Relaxed structures: P63/mmc NbSe2(0001) on P21/c Ba2TiO4(010)

6 cells of NbSe2(0001) on 1 of Ba2TiO4(010), with [1-100] along [100]; the film is strained by +4.2% and −1.8% in the plane and −0.5% along its normal. The learned potential PET-MAD placed the film on the substrate, for up to three pairs of terminations. DFT then relaxed up to 6 Å on each side of the interface, with the rest of the substrate held and the rest of the film rigid, and the same atoms of each slab alone.

The interface (20 Ba, 12 Nb, 40 O, 24 Se and 10 Ti atoms), relaxed in r2SCAN+rVV10:
106
Lattice="6.0955 0 0 -0.6258 10.4784 0 0 0 44.8" pbc="T T F"
Ba 1.242 2.204 7.032
O 0.385 10.224 6.957
Ba 1.255 6.391 8.148
O 2.533 4.056 8.21
O 4.889 5.83 8.361
O 5.377 2.823 8.452
Ti 0.965 9.762 8.57
O 2.451 8.732 8.801
Ti 4.248 4.24 8.876
O 2.009 0.936 9.27
Ba 4.633 0.496 9.5
O -0.347 9.038 9.611
O 1.385 5.982 10.596
Ba 4.061 7.257 10.557
Ba 1.417 3.168 10.69
O 4.082 4.382 10.67
Ba 0.886 9.657 11.917
O 5.98 1.441 12.008
O 3.537 9.712 12.055
Ti 1.098 6.106 12.365
O 3.047 1.958 12.472
O -0.314 7.197 12.709
Ti 4.459 0.866 12.817
O 0.792 4.468 13.122
O 2.63 6.692 13.163
Ba 4.205 4.447 13.299
O 0.733 9.768 14.421
Ba 1.254 2.08 14.501
Ba 4.216 8.399 14.508
O 4.737 0.71 14.588
Ba 1.265 6.032 15.71
O 2.839 3.786 15.845
O 4.678 6.011 15.887
Ti 1.011 9.612 16.192
O 5.784 3.281 16.299
O 2.423 8.521 16.536
Ti 4.372 4.373 16.644
O 1.943 0.772 16.948
O -0.521 9.025 16.99
Ba 4.626 0.793 17.126
O 1.376 5.949 18.248
Ba 1.481 3.159 18.328
Ba 3.989 7.319 18.334
O 4.094 4.529 18.414
Ba 0.844 9.686 19.536
O 5.991 1.453 19.672
O 3.527 9.707 19.714
Ti 1.098 6.106 20.018
O 3.047 1.958 20.126
O -0.312 7.217 20.316
Ti 4.465 0.878 20.468
O 0.806 4.481 20.811
O 2.634 6.688 20.777
Ba 4.24 4.451 20.908
Ba 4.139 8.398 22.109
O 0.784 9.684 22.091
O 4.775 0.755 22.235
Ba 1.318 1.981 22.245
O 3.058 3.704 23.138
Ba 1.285 5.625 23.471
O 4.772 6.028 23.505
Ti 0.951 9.46 23.874
O 2.107 8.05 24.196
O 5.774 3.419 24.262
Ti 4.268 4.438 24.264
O 2.179 0.568 24.448
O 5.327 9.226 24.485
Ba 4.667 1.048 24.761
O 3.371 5.017 25.715
Ba 4.019 7.458 25.708
Se 2.433 0.515 28.321
Se 2.24 4.024 28.309
Se 5.392 2.279 28.358
Se 5.199 5.754 28.41
Se 1.979 7.514 28.38
Se 4.971 9.281 28.419
Nb 4.403 0.535 30.025
Nb 1.377 2.259 29.993
Nb 4.189 3.969 30.004
Nb 1.175 5.692 30.03
Nb 3.998 7.464 30.041
Nb 0.947 9.265 30.047
Se 5.404 2.285 31.622
Se 5.183 5.752 31.636
Se 4.963 9.268 31.638
Se 2.429 0.545 31.693
Se 2.237 4.001 31.702
Se 2.003 7.505 31.685
Se 0.498 0.631 34.701
Se 3.442 2.378 34.701
Se 0.29 4.124 34.701
Se 3.233 5.871 34.701
Se 0.081 7.617 34.701
Se 3.025 9.364 34.701
Nb 4.567 0.659 36.332
Nb 1.415 2.405 36.332
Nb 4.358 4.151 36.332
Nb 1.206 5.898 36.332
Nb 4.15 7.644 36.332
Nb 0.997 9.391 36.332
Se 0.501 0.633 37.983
Se 3.444 2.379 37.983
Se 0.292 4.126 37.983
Se 3.236 5.872 37.983
Se 0.084 7.618 37.983
Se 3.027 9.365 37.983

The strained slab of P63/mmc NbSe2(0001) alone (12 Nb and 24 Se atoms), relaxed in r2SCAN+rVV10:
36
Lattice="6.0955 0 0 -0.6258 10.4784 0 0 0 23.04" pbc="T T F"
Se 2.44 0.533 6.721
Se 5.383 2.279 6.721
Se 2.231 4.026 6.721
Se 5.175 5.772 6.721
Se 2.023 7.518 6.721
Se 4.966 9.265 6.721
Nb 4.467 0.502 8.379
Nb 1.315 2.249 8.379
Nb 4.258 3.995 8.379
Nb 1.106 5.742 8.379
Nb 4.049 7.488 8.379
Nb 0.897 9.234 8.379
Se 2.439 0.527 10.018
Se 5.383 2.273 10.018
Se 2.23 4.02 10.018
Se 5.174 5.766 10.018
Se 2.022 7.512 10.018
Se 4.965 9.259 10.018
Se 0.405 0.585 12.983
Se 3.348 2.331 12.983
Se 0.196 4.078 12.983
Se 3.14 5.824 12.983
Se -0.012 7.57 12.983
Se 2.931 9.317 12.983
Nb 4.473 0.612 14.614
Nb 1.321 2.358 14.614
Nb 4.265 4.105 14.614
Nb 1.113 5.851 14.614
Nb 4.056 7.598 14.614
Nb 0.904 9.344 14.614
Se 0.408 0.586 16.264
Se 3.351 2.333 16.264
Se 0.199 4.079 16.264
Se 3.142 5.825 16.264
Se -0.01 7.572 16.264
Se 2.934 9.318 16.264
